Relaxed structures: VHI

Hydrostatic pressure was applied to VHI. The atoms and the lattice relaxed at each pressure.

VHI (P63/mmc), at 2 GPa, spin-polarized, relaxed in PBE (GPAW):
{"group": "P6_3/mmc", "cell": {"a": 4.718, "c": 7.029}, "sites": [["H", "2a", 0, 0, 0], ["I", "2d", "1/3", "2/3", 0.75], ["V", "2b", 0, 0, 0.25]]}

VHI (P63/mmc), at 4 GPa, spin-polarized, relaxed in PBE (GPAW):
{"group": "P6_3/mmc", "cell": {"a": 4.654, "c": 6.932}, "sites": [["H", "2a", 0, 0, 0], ["I", "2d", "1/3", "2/3", 0.75], ["V", "2b", 0, 0, 0.25]]}

VHI (P63/mmc), at 8 GPa, spin-polarized, relaxed in PBE (GPAW):
{"group": "P6_3/mmc", "cell": {"a": 4.555, "c": 6.774}, "sites": [["H", "2a", 0, 0, 0], ["I", "2d", "1/3", "2/3", 0.75], ["V", "2b", 0, 0, 0.25]]}
